Relaxed structures: F-43m ScPdSb(100) on Fd-3m Si(100)

4 cells of ScPdSb(100) on 5 of Si(100), with [01-1] along [01-3]; the film is strained by −4.0% and −4.0% in the plane and +5.0% along its normal. The learned potential PET-MAD placed the film on the substrate, for up to three pairs of terminations. DFT then relaxed up to 6 Å on each side of the interface, with the rest of the substrate held and the rest of the film rigid, and the same atoms of each slab alone.

The interface (10 H, 28 Pd, 28 Sb, 28 Sc and 85 Si atoms), relaxed in r2SCAN+rVV10:
179
Lattice="3.8403 7.6806 0 -7.6806 3.8403 0 0 0 60.48" pbc="T T F"
H -1.917 1.659 6.796
H -5.758 5.5 6.796
H -1.917 5.5 6.796
H 1.923 5.5 6.796
H -1.917 9.34 6.796
H -5.766 3.691 7.946
H -1.926 3.691 7.946
H -5.766 7.531 7.946
H -1.926 7.531 7.946
H 1.915 7.531 7.946
Si -1.92 2.223 8.17
Si -5.761 6.063 8.17
Si -1.92 6.063 8.17
Si 1.92 6.063 8.17
Si -1.92 9.904 8.17
Si -0.001 1.895 9.461
Si -3.842 5.736 9.461
Si -0.001 5.736 9.461
Si -3.842 9.576 9.461
Si -0.001 9.576 9.461
Si -3.84 3.818 10.817
Si 0 3.818 10.817
Si -3.84 7.658 10.817
Si 0 7.658 10.817
Si -3.84 11.498 10.817
Si -5.761 3.842 12.174
Si -1.921 3.842 12.174
Si 1.92 3.842 12.174
Si -1.921 7.683 12.174
Si 1.92 7.683 12.174
Si -1.92 1.92 13.528
Si -5.76 5.76 13.528
Si -1.92 5.76 13.528
Si 1.92 5.76 13.528
Si -1.92 9.601 13.528
Si -3.84 1.92 14.886
Si 0 1.92 14.886
Si -3.84 5.76 14.886
Si 0 5.76 14.886
Si -3.84 9.601 14.886
Si 0 0 16.244
Si -3.84 3.84 16.244
Si 0 3.84 16.244
Si -3.84 7.681 16.244
Si 0 7.681 16.244
Si -5.76 3.84 17.601
Si -1.92 3.84 17.601
Si 1.92 3.84 17.601
Si -1.92 7.681 17.601
Si 1.92 7.681 17.601
Si -1.92 1.92 18.959
Si -5.76 5.76 18.959
Si -1.92 5.76 18.959
Si 1.92 5.76 18.959
Si -1.92 9.601 18.959
Si -3.84 1.92 20.317
Si 0 1.92 20.317
Si -3.84 5.76 20.317
Si 0 5.76 20.317
Si -3.84 9.601 20.317
Si 0 0 21.674
Si -3.84 3.84 21.674
Si 0 3.84 21.674
Si -3.84 7.681 21.674
Si 0 7.681 21.674
Si -5.76 3.84 23.032
Si -1.92 3.84 23.032
Si 1.92 3.84 23.032
Si -1.92 7.681 23.032
Si 1.92 7.681 23.032
Si -1.92 1.92 24.39
Si -5.76 5.76 24.39
Si -1.92 5.76 24.39
Si 1.92 5.76 24.39
Si -1.92 9.601 24.39
Si 0.004 5.702 25.748
Si -3.833 5.828 25.727
Si -0.016 9.546 25.727
Si -0.001 1.922 25.781
Si -3.842 9.672 25.753
Si -3.896 3.846 26.959
Si -0.049 7.606 27.095
Si -3.849 7.772 27.094
Si -0.024 0.035 27.195
Si 0.027 3.821 27.177
Si -5.687 3.92 28.443
Si -2.028 3.902 28.352
Si -1.967 7.645 28.508
Si 1.828 7.65 28.51
Si -5.705 7.687 28.545
Si -1.228 9.646 29.571
Si -2.677 1.916 29.671
Si -2.702 5.744 29.71
Si -5.183 5.753 29.84
Si 2.193 5.78 29.854
Pd -1.41 3.738 30.719
Pd -3.237 9.478 30.802
Sc 1.003 2.644 32.205
Sc -3.284 4.853 32.303
Sb -0.12 5.577 32.255
Sc -1.013 8.426 32.271
Sb -2.072 1.783 32.429
Sb -5.952 3.642 32.445
Sc 2.589 6.631 32.481
Sb -3.988 7.593 32.54
Pd -3.979 2.74 34.037
Pd -0.136 0.866 34.075
Pd 1.703 4.678 34.085
Pd -2.02 6.58 34.058
Sc -2.063 1.809 35.723
Sb 0.818 2.756 35.71
Sc -5.904 3.71 35.707
Sb -3.027 4.674 35.681
Sc -0.16 5.634 35.711
Sb 2.724 6.601 35.708
Sc -3.983 7.557 35.703
Sb -1.096 8.513 35.689
Pd -1.105 3.716 37.357
Pd -4.945 5.636 37.357
Pd 0.815 7.556 37.357
Pd -3.025 9.477 37.357
Sb -2.065 1.796 39.017
Sc 0.815 2.756 39.017
Sb -5.905 3.716 39.017
Sc -3.025 4.676 39.017
Sb -0.145 5.636 39.017
Sc 2.735 6.596 39.017
Sb -3.985 7.556 39.017
Sc -1.105 8.517 39.017
Pd -0.145 0.836 40.678
Pd -3.985 2.756 40.678
Pd 1.775 4.676 40.678
Pd -2.065 6.596 40.678
Sc -2.065 1.796 42.338
Sb 0.815 2.756 42.338
Sc -5.905 3.716 42.338
Sb -3.025 4.676 42.338
Sc -0.145 5.636 42.338
Sb 2.735 6.596 42.338
Sc -3.985 7.556 42.338
Sb -1.105 8.517 42.338
Pd -1.105 3.716 43.998
Pd -4.945 5.636 43.998
Pd 0.815 7.556 43.998
Pd -3.025 9.477 43.998
Sb -2.065 1.796 45.659
Sc 0.815 2.756 45.659
Sb -5.905 3.716 45.659
Sc -3.025 4.676 45.659
Sb -0.145 5.636 45.659
Sc 2.735 6.596 45.659
Sb -3.985 7.556 45.659
Sc -1.105 8.517 45.659
Pd -0.145 0.836 47.319
Pd -3.985 2.756 47.319
Pd 1.775 4.676 47.319
Pd -2.065 6.596 47.319
Sc -2.057 1.797 48.969
Sb 0.819 2.759 48.958
Sc -5.908 3.721 48.97
Sb -3.024 4.676 48.957
Sc -0.147 5.641 48.97
Sb 2.737 6.596 48.957
Sc -3.978 7.557 48.969
Sb -1.101 8.519 48.958
Pd -1.101 3.721 50.6
Pd -4.943 5.638 50.6
Pd 0.817 7.559 50.6
Pd -3.021 9.481 50.6
Sc 0.813 2.742 52.225
Sc -3.01 4.697 52.22
Sc 2.75 6.618 52.22
Sc -1.107 8.502 52.225
Sb -1.958 1.749 52.339
Sb -5.998 3.769 52.346
Sb -0.237 5.689 52.346
Sb -3.878 7.51 52.339
Pd -3.978 2.762 53.717
Pd 1.783 4.682 53.717

The strained slab of F-43m ScPdSb(100) alone (28 Pd, 28 Sb and 28 Sc atoms), relaxed in r2SCAN+rVV10:
84
Lattice="3.8403 7.6806 0 -7.6806 3.8403 0 0 0 35.84" pbc="T T F"
Pd -1.137 3.751 6.577
Pd -3.057 9.511 6.578
Sb -2.151 1.724 7.903
Sb -5.884 3.859 7.903
Sb -0.124 5.78 7.903
Sb -4.072 7.484 7.903
Sc 0.801 2.782 8.05
Sc -3.076 4.721 8.051
Sc 2.684 6.641 8.051
Sc -1.119 8.543 8.05
Pd -0.178 0.872 9.664
Pd -4.018 2.792 9.664
Pd 1.743 4.712 9.664
Pd -2.097 6.632 9.664
Sc -2.095 1.837 11.278
Sb 0.784 2.791 11.3
Sc -5.94 3.747 11.278
Sb -3.059 4.713 11.3
Sc -0.18 5.668 11.278
Sb 2.701 6.633 11.3
Sc -4.015 7.598 11.278
Sb -1.136 8.552 11.3
Pd -1.137 3.753 12.941
Pd -4.978 5.673 12.941
Pd 0.783 7.593 12.941
Pd -3.057 9.513 12.941
Sb -2.097 1.833 14.602
Sc 0.783 2.793 14.602
Sb -5.938 3.753 14.602
Sc -3.057 4.713 14.602
Sb -0.177 5.673 14.602
Sc 2.703 6.633 14.602
Sb -4.018 7.593 14.602
Sc -1.137 8.553 14.602
Pd -0.177 0.873 16.262
Pd -4.018 2.793 16.262
Pd 1.743 4.713 16.262
Pd -2.097 6.633 16.262
Sc -2.097 1.833 17.922
Sb 0.783 2.793 17.922
Sc -5.938 3.753 17.922
Sb -3.057 4.713 17.922
Sc -0.177 5.673 17.922
Sb 2.703 6.633 17.922
Sc -4.018 7.593 17.922
Sb -1.137 8.553 17.922
Pd -1.137 3.753 19.583
Pd -4.978 5.673 19.583
Pd 0.783 7.593 19.583
Pd -3.057 9.513 19.583
Sb -2.097 1.833 21.243
Sc 0.783 2.793 21.243
Sb -5.938 3.753 21.243
Sc -3.057 4.713 21.243
Sb -0.177 5.673 21.243
Sc 2.703 6.633 21.243
Sb -4.018 7.593 21.243
Sc -1.137 8.553 21.243
Pd -0.177 0.873 22.904
Pd -4.018 2.793 22.904
Pd 1.743 4.713 22.904
Pd -2.097 6.633 22.904
Sb 0.787 2.795 24.542
Sb -3.056 4.712 24.541
Sb 2.704 6.633 24.541
Sb -1.134 8.556 24.542
Sc -2.09 1.834 24.554
Sc -5.94 3.758 24.555
Sc -0.18 5.678 24.555
Sc -4.01 7.594 24.554
Pd -1.134 3.757 26.184
Pd -4.976 5.675 26.185
Pd 0.785 7.595 26.185
Pd -3.054 9.518 26.184
Sc 0.781 2.779 27.81
Sc -3.042 4.734 27.805
Sc 2.718 6.654 27.805
Sc -1.139 8.539 27.81
Sb -1.99 1.786 27.924
Sb -6.03 3.806 27.931
Sb -0.27 5.726 27.931
Sb -3.91 7.547 27.924
Pd -4.01 2.799 29.301
Pd 1.75 4.719 29.301
